Relaxed structures from a DFT study of these cases:
- Os (P63/mmc)
- pseudomorphic Os on Ta(100)

They can include metastable forms and reference structures, such as a clean host or a free molecule. Learned potentials proposed many of the starting structures, and made any amorphous part.

Whole layers (OsTa10), relaxed in r2SCAN+rVV10 with the first 2 atoms held:
11
Lattice="3.2942 0 0 0 3.2942 0 0 0 36.8" pbc="T T F"
Ta 0 0 2
Ta 1.647 1.647 3.647
Ta 0 0 5.258
Ta 1.647 1.647 6.95
Ta 0 0 8.585
Ta 1.647 1.647 10.224
Ta 0 0 11.9
Ta 1.647 1.647 13.537
Ta 0 0 15.084
Ta 1.647 1.647 16.863
Os 0 0 18.064

Whole layers (OsTa10), relaxed in PBEsol with the first 2 atoms held:
11
Lattice="3.2815 0 0 0 3.2815 0 0 0 36.6579" pbc="T T F"
Ta 0 0 1.992
Ta 1.641 1.641 3.633
Ta 0 0 5.236
Ta 1.641 1.641 6.921
Ta 0 0 8.544
Ta 1.641 1.641 10.177
Ta 0 0 11.844
Ta 1.641 1.641 13.473
Ta 0 0 15.024
Ta 1.641 1.641 16.792
Os 0 0 17.994

Whole layers (OsTa10), relaxed in rev-vdW-DF2 with the first 2 atoms held:
11
Lattice="3.3005 0 0 0 3.3005 0 0 0 36.8703" pbc="T T F"
Ta 0 0 2.004
Ta 1.65 1.65 3.654
Ta 0 0 5.269
Ta 1.65 1.65 6.963
Ta 0 0 8.595
Ta 1.65 1.65 10.238
Ta 0 0 11.914
Ta 1.65 1.65 13.554
Ta 0 0 15.111
Ta 1.651 1.651 16.891
Os 0.001 0.001 18.102

Whole layers (OsTa10), relaxed in RPBE with the first 2 atoms held:
11
Lattice="3.3392 0 0 0 3.3392 0 0 0 37.3027" pbc="T T F"
Ta 0 0 2.027
Ta 1.67 1.67 3.697
Ta 0 0 5.331
Ta 1.67 1.67 7.043
Ta 0 0 8.698
Ta 1.67 1.67 10.361
Ta 0 0 12.059
Ta 1.67 1.67 13.72
Ta 0 0 15.286
Ta 1.67 1.67 17.089
Os 0 0 18.293

Whole layers (Os2Ta10), relaxed in r2SCAN+rVV10 with the first 2 atoms held:
12
Lattice="3.2942 0 0 0 3.2942 0 0 0 36.8" pbc="T T F"
Ta 0 0 2
Ta 1.647 1.647 3.647
Ta 0 0 5.259
Ta 1.647 1.647 6.95
Ta 0 0 8.59
Ta 1.647 1.647 10.229
Ta 0 0 11.895
Ta 1.647 1.647 13.537
Ta 0 0 15.138
Ta 1.647 1.647 16.807
Os 0 0 18.39
Os 1.647 1.647 19.379

Whole layers (Os2Ta10), relaxed in PBEsol with the first 2 atoms held:
12
Lattice="3.2815 0 0 0 3.2815 0 0 0 36.6579" pbc="T T F"
Ta 0 0 1.992
Ta 1.641 1.641 3.633
Ta 0 0 5.236
Ta 1.641 1.641 6.921
Ta 0 0 8.551
Ta 1.641 1.641 10.18
Ta 0 0 11.839
Ta 1.641 1.641 13.474
Ta 0 0 15.073
Ta 1.641 1.641 16.735
Os 0 0 18.316
Os 1.641 1.641 19.316

Whole layers (Os2Ta10), relaxed in rev-vdW-DF2 with the first 2 atoms held:
12
Lattice="3.3005 0 0 0 3.3005 0 0 0 36.8703" pbc="T T F"
Ta 0 0 2.004
Ta 1.65 1.65 3.654
Ta 0 0 5.269
Ta 1.65 1.65 6.962
Ta 0 0 8.601
Ta 1.65 1.65 10.24
Ta 0 0 11.907
Ta 1.65 1.65 13.552
Ta 0 0 15.16
Ta 1.65 1.65 16.829
Os 0 0 18.421
Os 1.65 1.65 19.428

Whole layers (Os2Ta10), relaxed in RPBE with the first 2 atoms held:
12
Lattice="3.3392 0 0 0 3.3392 0 0 0 37.3027" pbc="T T F"
Ta 0 0 2.027
Ta 1.67 1.67 3.697
Ta 0 0 5.332
Ta 1.67 1.67 7.043
Ta 0 0 8.703
Ta 1.67 1.67 10.366
Ta 0 0 12.053
Ta 1.67 1.67 13.719
Ta 0 0 15.343
Ta 1.67 1.67 17.033
Os 0 0 18.637
Os 1.67 1.67 19.63

Whole layers (Os3Ta10, net moment 1.2 μB), relaxed in r2SCAN+rVV10 with the first 2 atoms held:
13
Lattice="3.2942 0 0 0 3.2942 0 0 0 36.8" pbc="T T F"
Ta 0 0 2
Ta 1.647 1.647 3.647
Ta 0 0 5.259
Ta 1.647 1.647 6.952
Ta 0 0 8.585
Ta 1.647 1.647 10.224
Ta 0 0 11.891
Ta 1.647 1.647 13.53
Ta 0 0 15.136
Ta 1.647 1.647 16.859
Os 0 0 18.286
Os 1.647 1.647 19.869
Os 0 0 20.886

Whole layers (Os3Ta10), relaxed in PBEsol with the first 2 atoms held:
13
Lattice="3.2815 0 0 0 3.2815 0 0 0 36.6579" pbc="T T F"
Ta 0 0 1.992
Ta 1.641 1.641 3.633
Ta 0 0 5.236
Ta 1.641 1.641 6.922
Ta 0 0 8.543
Ta 1.641 1.641 10.175
Ta 0.001 0.001 11.836
Ta 1.642 1.642 13.467
Ta 0.001 0.001 15.07
Ta 1.642 1.642 16.789
Os 0.001 0.001 18.199
Os 1.645 1.645 19.823
Os 0.001 0.001 20.815

Whole layers (Os3Ta10), relaxed in rev-vdW-DF2 with the first 2 atoms held:
13
Lattice="3.3005 0 0 0 3.3005 0 0 0 36.8703" pbc="T T F"
Ta 0 0 2.004
Ta 1.65 1.65 3.654
Ta 3.3 3.3 5.268
Ta 1.649 1.649 6.962
Ta 3.298 3.298 8.592
Ta 1.648 1.648 10.233
Ta 3.297 3.297 11.902
Ta 1.647 1.647 13.543
Ta 3.297 3.297 15.152
Ta 1.646 1.646 16.883
Os 3.296 3.296 18.291
Os 1.648 1.648 19.944
Os 3.3 3.3 20.937

Whole layers (Os3Ta10, net moment 0.5 μB), relaxed in RPBE with the first 2 atoms held:
13
Lattice="3.3392 0 0 0 3.3392 0 0 0 37.3027" pbc="T T F"
Ta 0 0 2.027
Ta 1.67 1.67 3.697
Ta 0 0 5.331
Ta 1.67 1.67 7.044
Ta 0 0 8.698
Ta 1.67 1.67 10.36
Ta 0 0 12.049
Ta 1.67 1.67 13.71
Ta 0 0 15.336
Ta 1.67 1.67 17.087
Os 0 0 18.504
Os 1.67 1.67 20.163
Os 0 0 21.148

Whole layers (OsTa10), relaxed in r2SCAN+rVV10 with the first 2 atoms held:
11
Lattice="3.2942 0 0 0 3.2942 0 0 0 36.8" pbc="T T F"
Ta 0 0 2
Ta 1.647 1.647 3.647
Ta 0 0 5.256
Ta 1.647 1.647 6.954
Ta 0 0 8.58
Ta 1.647 1.647 10.223
Ta 0 0 11.897
Ta 1.647 1.647 13.492
Ta 0 0 15.094
Os 1.647 1.647 16.748
Ta 0 0 18.01

Whole layers (OsTa10), relaxed in PBEsol with the first 2 atoms held:
11
Lattice="3.2815 0 0 0 3.2815 0 0 0 36.6579" pbc="T T F"
Ta 0 0 1.992
Ta 1.641 1.641 3.633
Ta 0 0 5.234
Ta 1.641 1.641 6.927
Ta 0 0 8.54
Ta 1.641 1.641 10.176
Ta 0 0 11.843
Ta 1.641 1.641 13.429
Ta 0 0 15.039
Os 1.641 1.641 16.672
Ta 0 0 17.951

Whole layers (OsTa10), relaxed in rev-vdW-DF2 with the first 2 atoms held:
11
Lattice="3.3005 0 0 0 3.3005 0 0 0 36.8703" pbc="T T F"
Ta 0 0 2.004
Ta 1.65 1.65 3.654
Ta 0 0 5.267
Ta 1.65 1.65 6.968
Ta 0 0 8.59
Ta 1.651 1.651 10.236
Ta 0.001 0.001 11.911
Ta 1.651 1.651 13.509
Ta 0.001 0.001 15.123
Os 1.651 1.651 16.774
Ta 0.001 0.001 18.054

Whole layers (OsTa10), relaxed in RPBE with the first 2 atoms held:
11
Lattice="3.3392 0 0 0 3.3392 0 0 0 37.3027" pbc="T T F"
Ta 0 0 2.027
Ta 1.67 1.67 3.697
Ta 0 0 5.329
Ta 1.67 1.67 7.047
Ta 0 0 8.693
Ta 1.67 1.67 10.36
Ta 0 0 12.056
Ta 1.67 1.67 13.672
Ta 0 0 15.298
Os 1.67 1.67 16.969
Ta 0 0 18.233
